Relaxed structures from a DFT study of WF6 adsorbed on bare hexagonal La2O3(0001)

They can include metastable forms and reference structures, such as a clean host or a free molecule. Learned potentials proposed many of the starting structures, and made any amorphous part.

A slab (F6La36O54W), relaxed in r2SCAN+rVV10 with the first 45 atoms held:
97
Lattice="11.7859 0 0 -5.893 10.2069 0 0 0 31" pbc="T T F"
O 1.963 1.134 5
O 5.891 1.134 5
O 9.82 1.134 5
O -0.001 4.536 5
O 3.927 4.536 5
O 7.856 4.536 5
O -1.966 7.938 5
O 1.963 7.938 5
O 5.891 7.938 5
La -0.001 2.267 5.603
La 3.928 2.267 5.603
La 7.856 2.267 5.603
La -1.965 5.67 5.603
La 1.963 5.67 5.603
La 5.892 5.67 5.603
La -3.93 9.072 5.603
La -0.001 9.072 5.603
La 3.928 9.072 5.603
O 3.926 0 7.106
O 7.855 0 7.106
O 11.784 0 7.106
O 1.962 3.402 7.106
O 5.891 3.402 7.106
O 9.819 3.402 7.106
O -0.002 6.805 7.106
O 3.926 6.805 7.106
O 7.855 6.805 7.106
La 1.96 1.131 8.585
La 5.888 1.131 8.585
La 9.817 1.131 8.585
La -0.005 4.533 8.585
La 3.924 4.533 8.585
La 7.853 4.533 8.585
La -1.969 7.936 8.585
La 1.96 7.936 8.585
La 5.888 7.936 8.585
O -0.004 2.265 9.241
O 3.924 2.265 9.241
O 7.853 2.265 9.241
O -1.968 5.668 9.241
O 1.96 5.668 9.241
O 5.889 5.668 9.241
O -3.933 9.07 9.241
O -0.004 9.07 9.241
O 3.924 9.07 9.241
O 5.864 1.117 11.024
O 9.851 1.115 11.027
O 1.955 1.15 11.01
O -0.001 4.535 11.041
O 7.849 4.564 11.028
O -1.942 7.921 11.008
O 1.957 7.935 11.047
O 5.869 7.925 11.014
O 3.916 4.538 11.054
La -0.004 2.266 11.674
La 3.924 2.251 11.681
La 7.855 2.266 11.711
La -1.979 5.669 11.682
La 1.955 5.671 11.668
La 5.895 5.67 11.683
La -3.922 9.063 11.689
La -0.014 9.081 11.686
La 3.924 9.073 11.677
O 7.877 0.083 13.124
O 5.929 3.355 13.128
O 9.771 3.358 13.129
O 1.941 3.355 13.162
O -0.041 6.812 13.166
O 3.948 6.847 13.16
O -3.915 6.934 13.199
O -5.72 10.097 13.248
O -2.086 10.137 13.182
La 0.014 4.522 14.619
La 3.901 4.527 14.604
La 1.972 7.923 14.616
La 1.936 1.231 14.666
La 5.881 1.151 14.71
La 9.782 1.154 14.722
La 7.845 4.564 14.733
La -1.829 7.851 14.68
La 5.77 7.895 14.667
O 0.069 9.076 15.141
O -0.035 2.303 15.203
O 3.926 2.311 15.189
O -1.915 5.603 15.191
O 5.825 5.624 15.158
O 1.96 5.666 15.202
O 3.865 9.078 15.19
O 7.838 2.292 15.324
F -2.763 9.743 16.058
O -3.968 7.471 16.2
F -5.098 9.744 16.21
W -3.841 8.641 17.519
F -1.977 8.236 17.633
F 6.161 8.361 18.037
F 2.171 0.145 18.279
F -3.681 7.69 19.098

A slab (F6La36O54W), relaxed in r2SCAN+rVV10 with the first 45 atoms held:
97
Lattice="11.7859 0 0 -5.893 10.2069 0 0 0 31" pbc="T T F"
O 1.963 1.134 5
O 5.891 1.134 5
O 9.82 1.134 5
O -0.001 4.536 5
O 3.927 4.536 5
O 7.856 4.536 5
O -1.966 7.938 5
O 1.963 7.938 5
O 5.891 7.938 5
La -0.001 2.267 5.603
La 3.928 2.267 5.603
La 7.856 2.267 5.603
La -1.965 5.67 5.603
La 1.963 5.67 5.603
La 5.892 5.67 5.603
La -3.93 9.072 5.603
La -0.001 9.072 5.603
La 3.928 9.072 5.603
O 3.926 0 7.106
O 7.855 0 7.106
O 11.784 0 7.106
O 1.962 3.402 7.106
O 5.891 3.402 7.106
O 9.819 3.402 7.106
O -0.002 6.805 7.106
O 3.926 6.805 7.106
O 7.855 6.805 7.106
La 1.96 1.131 8.585
La 5.888 1.131 8.585
La 9.817 1.131 8.585
La -0.005 4.533 8.585
La 3.924 4.533 8.585
La 7.853 4.533 8.585
La -1.969 7.936 8.585
La 1.96 7.936 8.585
La 5.888 7.936 8.585
O -0.004 2.265 9.241
O 3.924 2.265 9.241
O 7.853 2.265 9.241
O -1.968 5.668 9.241
O 1.96 5.668 9.241
O 5.889 5.668 9.241
O -3.933 9.07 9.241
O -0.004 9.07 9.241
O 3.924 9.07 9.241
O 1.998 1.117 11.034
O 5.891 1.141 11.025
O 9.777 1.122 11.035
O -0.001 4.547 10.989
O 3.921 4.534 11.038
O 7.852 4.533 11.044
O -1.992 7.934 11.022
O 1.983 7.929 11.027
O 5.89 7.938 11.041
La -0.005 2.267 11.692
La 3.94 2.269 11.698
La 7.837 2.271 11.702
La -1.939 5.662 11.673
La 1.934 5.66 11.675
La 5.885 5.656 11.665
La -3.936 9.081 11.671
La -0.005 9.059 11.707
La 3.928 9.084 11.672
O -0.01 0.078 13.112
O -1.878 3.406 13.119
O 1.885 3.376 13.12
O 5.873 3.419 13.122
O -0.014 6.816 13.133
O -3.922 6.817 13.187
O 3.925 6.817 13.18
O 1.834 10.11 13.248
O -1.827 10.11 13.253
La 3.944 4.545 14.62
La 7.839 4.566 14.613
La -2.14 7.875 14.639
La 2.135 7.869 14.629
La 5.89 7.925 14.626
La 1.934 1.163 14.678
La 5.895 1.184 14.749
La 9.833 1.15 14.693
La -0.012 4.533 14.676
O 3.914 2.313 15.108
O 7.864 2.335 15.065
O -1.993 5.649 15.213
O 1.983 5.635 15.175
O 5.888 5.671 15.244
O -4.004 9.101 15.166
O 4 9.09 15.168
O -0.011 2.269 15.312
O -0.004 8.783 15.518
F 7.167 0.253 16.847
F 4.844 0.38 17.027
F 1.81 8.219 17.181
F -1.814 8.404 17.21
W 0.032 8.978 17.338
F -0.05 7.318 18.181
F 0.225 9.728 19.025

A slab (F6La36O54W), relaxed in r2SCAN+rVV10 with the first 45 atoms held:
97
Lattice="11.7859 0 0 -5.893 10.2069 0 0 0 31" pbc="T T F"
O 1.963 1.134 5
O 5.891 1.134 5
O 9.82 1.134 5
O -0.001 4.536 5
O 3.927 4.536 5
O 7.856 4.536 5
O -1.966 7.938 5
O 1.963 7.938 5
O 5.891 7.938 5
La -0.001 2.267 5.603
La 3.928 2.267 5.603
La 7.856 2.267 5.603
La -1.965 5.67 5.603
La 1.963 5.67 5.603
La 5.892 5.67 5.603
La -3.93 9.072 5.603
La -0.001 9.072 5.603
La 3.928 9.072 5.603
O 3.926 0 7.106
O 7.855 0 7.106
O 11.784 0 7.106
O 1.962 3.402 7.106
O 5.891 3.402 7.106
O 9.819 3.402 7.106
O -0.002 6.805 7.106
O 3.926 6.805 7.106
O 7.855 6.805 7.106
La 1.96 1.131 8.585
La 5.888 1.131 8.585
La 9.817 1.131 8.585
La -0.005 4.533 8.585
La 3.924 4.533 8.585
La 7.853 4.533 8.585
La -1.969 7.936 8.585
La 1.96 7.936 8.585
La 5.888 7.936 8.585
O -0.004 2.265 9.241
O 3.924 2.265 9.241
O 7.853 2.265 9.241
O -1.968 5.668 9.241
O 1.96 5.668 9.241
O 5.889 5.668 9.241
O -3.933 9.07 9.241
O -0.004 9.07 9.241
O 3.924 9.07 9.241
O 1.991 1.13 11.034
O 9.801 1.109 11.018
O 7.895 4.534 10.997
O -0.008 4.564 11.011
O -1.981 7.922 11.01
O 5.891 7.973 11.019
O 5.879 1.13 11.06
O 3.89 4.502 11.075
O 1.96 7.939 11.057
La -0.004 2.276 11.689
La 3.928 2.253 11.72
La 7.853 2.295 11.656
La -1.966 5.671 11.69
La 1.945 5.665 11.701
La 5.899 5.665 11.702
La -3.923 9.069 11.687
La -0.04 9.051 11.668
La 3.937 9.056 11.658
O 6.057 3.492 13.103
O -0.048 6.812 13.133
O 4.027 6.811 13.131
O 7.771 6.769 13.132
O -1.999 10.101 13.115
O 7.87 0.034 13.201
O -1.862 3.289 13.23
O 1.732 3.353 13.226
O -0.002 0.189 13.253
La 5.964 1.101 14.607
La 9.714 1.077 14.581
La -1.969 7.94 14.647
La 1.955 8.004 14.609
La 2.036 1.088 14.666
La 7.809 4.525 14.693
La 0.019 4.632 14.703
La 3.881 4.553 14.738
La 5.874 7.894 14.69
O 4.023 2.245 14.837
O -2 5.681 15.138
O 1.974 5.797 15.051
O -3.937 9.037 15.158
O -0.011 9.077 15.244
O 3.92 9.066 15.214
O 7.848 2.254 15.278
O 5.846 5.646 15.341
O -0.235 2.16 15.871
F 1.893 3.309 16.279
F 1.866 1.159 17.164
F 0.013 4.365 17.188
W 0.437 2.468 17.526
F -0.145 0.825 18.203
F -1.071 2.872 18.541
F 1.608 3.077 18.832
